Relaxed structures: Fm-3m TbTe(100) on Fm-3m MnO(100)

2 cells of TbTe(100) on 2 of MnO(100), with [010] along [01-1]; the film is strained by +2.2% and +0.2% in the plane and −0.1% along its normal. The learned potential PET-MAD placed the film on the substrate, for up to three pairs of terminations. DFT then relaxed up to 6 Å on each side of the interface, with the rest of the substrate held and the rest of the film rigid, and the same atoms of each slab alone.

The interface (36 Mn, 36 O, 8 Tb and 8 Te atoms), relaxed in r2SCAN+rVV10:
88
Lattice="0 6.158 0 -6.2823 0 0 0 0 44.8" pbc="T T F"
O -4.712 1.037 7.06
O -1.571 1.037 7.06
Mn -3.141 2.577 7.06
Mn 0 2.577 7.06
O -4.712 4.116 7.06
O -1.571 4.116 7.06
Mn -3.141 5.656 7.06
Mn 0 5.656 7.06
Mn -4.712 1.1 9.258
Mn -1.571 1.1 9.258
O -3.141 2.639 9.258
O 0 2.639 9.258
Mn -4.712 4.179 9.258
Mn -1.571 4.179 9.258
O -3.141 5.718 9.258
O 0 5.718 9.258
O -4.712 1.163 11.457
O -1.571 1.163 11.457
Mn -3.141 2.702 11.457
Mn 0 2.702 11.457
O -4.712 4.242 11.457
O -1.571 4.242 11.457
Mn -3.141 5.781 11.457
Mn 0 5.781 11.457
Mn -4.712 1.226 13.655
Mn -1.571 1.226 13.655
O -3.141 2.765 13.655
O 0 2.765 13.655
Mn -4.712 4.304 13.655
Mn -1.571 4.304 13.655
O -3.141 5.844 13.655
O 0 5.844 13.655
O -4.712 1.288 15.853
O -1.571 1.288 15.853
Mn -3.141 2.828 15.853
Mn 0 2.828 15.853
O -4.712 4.367 15.853
O -1.571 4.367 15.853
Mn -3.141 5.907 15.853
Mn 0 5.907 15.853
Mn -4.712 1.351 18.052
Mn -1.571 1.351 18.052
O -3.141 2.891 18.052
O 0 2.891 18.052
Mn -4.712 4.43 18.052
Mn -1.571 4.43 18.052
O -3.141 5.97 18.052
O 0 5.97 18.052
O -4.713 1.406 20.253
O -1.569 1.411 20.293
Mn -3.14 2.946 20.279
Mn -0.001 2.946 20.278
O -4.714 4.49 20.294
O -1.569 4.485 20.253
Mn -6.281 6.025 20.278
Mn -3.143 6.025 20.279
Mn -4.712 1.495 22.467
Mn -1.569 1.463 22.479
O -3.14 3.014 22.499
O -0.004 3.013 22.515
Mn -4.714 4.542 22.481
Mn -1.571 4.574 22.467
O -6.279 6.093 22.515
O -3.142 6.093 22.5
O -4.662 1.512 24.514
O -1.622 4.589 24.514
Mn -6.267 0.011 24.783
Mn -3.145 3.07 24.767
Mn -0.017 3.089 24.782
Mn -3.139 6.149 24.765
O -1.528 1.526 25.097
O -4.757 4.606 25.095
Te -4.567 1.522 27.543
Tb -1.371 1.513 27.469
Tb -4.916 4.603 27.468
Te -1.72 4.592 27.543
Tb -4.841 1.498 30.541
Tb -1.451 4.582 30.541
Te -1.655 1.503 30.717
Te -4.637 4.578 30.716
Te -4.716 1.5 33.604
Te -1.575 4.579 33.604
Tb -1.574 1.498 33.99
Tb -4.715 4.577 33.99
Tb -4.725 1.505 36.524
Tb -1.584 4.584 36.524
Te -1.583 1.505 37.102
Te -4.725 4.584 37.102

The strained slab of Fm-3m TbTe(100) alone (8 Tb and 8 Te atoms), relaxed in r2SCAN+rVV10:
16
Lattice="0 6.158 0 -6.2823 0 0 0 0 23.04" pbc="T T F"
Te -4.552 1.508 6.592
Te -1.74 4.566 6.592
Tb -1.336 1.483 7.256
Tb -4.955 4.591 7.257
Tb -4.996 1.483 9.692
Tb -1.294 4.589 9.692
Te -1.793 1.507 10.211
Te -4.496 4.564 10.211
Te -4.715 1.503 12.939
Te -1.573 4.582 12.939
Tb -1.572 1.501 13.325
Tb -4.713 4.58 13.325
Tb -4.724 1.508 15.858
Tb -1.583 4.587 15.858
Te -1.582 1.507 16.436
Te -4.723 4.586 16.436
